Relaxed structures: Im-3m Na(110) on P4/mbm V3B2(201)

4 cells of Na(110) on 1 of V3B2(201), with [1-10] along [010]; the film is strained by −1.1% and −3.7% in the plane and +1.7% along its normal. The learned potential PET-MAD placed the film on the substrate, for up to three pairs of terminations. DFT then relaxed up to 6 Å on each side of the interface, with the rest of the substrate held and the rest of the film rigid, and the same atoms of each slab alone.

The interface (B24Na16V36), relaxed in r2SCAN+rVV10:
76
Lattice="5.6981 0 0 0 8.2782 0 0 0 35.84" pbc="T T F"
B 2.177 2.188 6.75
B 0.673 6.328 6.75
V 1.088 0.287 6.953
V 1.763 4.426 6.953
V 0.043 2.614 7.103
V 2.804 6.752 7.104
V 3.809 0.863 7.5
B 3.49 3.068 7.456
V 4.736 5.003 7.501
B 5.056 7.209 7.457
B 0.621 4.132 8.757
B 2.229 8.27 8.757
V 1.838 2.246 8.952
V 1.01 6.385 8.953
V 5.696 0.453 9.165
V 2.852 4.592 9.165
V 4.674 2.784 9.476
V 3.873 6.923 9.476
B 3.483 0.875 9.663
B 5.063 5.014 9.663
B 0.627 1.96 10.803
B 2.223 6.099 10.804
V 1.834 0.047 10.976
V 1.015 4.186 10.977
V 2.852 2.399 11.265
V 5.696 6.537 11.265
V 4.681 0.606 11.551
V 3.866 4.745 11.551
B 5.066 2.83 11.713
B 3.481 6.969 11.713
B 2.214 3.92 12.872
B 0.635 8.059 12.872
V 1.007 2.009 13.036
V 1.842 6.149 13.036
V 2.851 0.212 13.322
V 5.697 4.351 13.322
V 3.859 2.564 13.613
V 4.688 6.703 13.613
B 5.07 0.65 13.782
B 3.478 4.789 13.782
B 2.21 1.738 14.926
B 0.64 5.877 14.926
V 1.818 3.967 15.115
V 1.032 8.106 15.115
V 5.694 2.162 15.421
V 2.854 6.301 15.421
V 3.859 0.37 15.646
V 4.689 4.509 15.646
B 3.467 2.62 15.827
B 5.08 6.759 15.826
V 1.872 1.744 17.093
V 0.977 5.883 17.093
B 0.646 3.648 17.153
B 2.204 7.787 17.153
V 5.65 0.012 17.497
V 2.898 4.152 17.497
V 4.576 2.321 17.651
V 3.971 6.46 17.651
B 3.479 0.419 17.847
B 5.068 4.559 17.846
Na 1.336 2.751 19.882
Na 1.522 6.896 19.881
Na 4.239 0.611 20.382
Na 4.317 4.75 20.381
Na 1.407 0.606 23.146
Na 1.444 4.746 23.145
Na 4.274 2.666 23.345
Na 4.273 6.805 23.344
Na 4.248 0.588 26.296
Na 1.399 2.658 26.296
Na 4.248 4.728 26.296
Na 1.399 6.797 26.296
Na 1.405 0.589 29.24
Na 4.254 2.658 29.24
Na 1.405 4.728 29.24
Na 4.254 6.797 29.24

The strained slab of Im-3m Na(110) alone (Na16), relaxed in r2SCAN+rVV10:
16
Lattice="5.6981 0 0 0 8.2782 0 0 0 22.4" pbc="T T F"
Na 4.238 0.55 6.688
Na 1.389 2.62 6.688
Na 4.238 4.689 6.688
Na 1.389 6.759 6.688
Na 1.383 0.55 9.703
Na 4.232 2.62 9.703
Na 1.383 4.689 9.703
Na 4.232 6.759 9.703
Na 4.231 0.551 12.684
Na 1.382 2.621 12.684
Na 4.231 4.69 12.684
Na 1.382 6.76 12.684
Na 1.389 0.552 15.629
Na 4.238 2.621 15.629
Na 1.389 4.691 15.629
Na 4.238 6.76 15.629
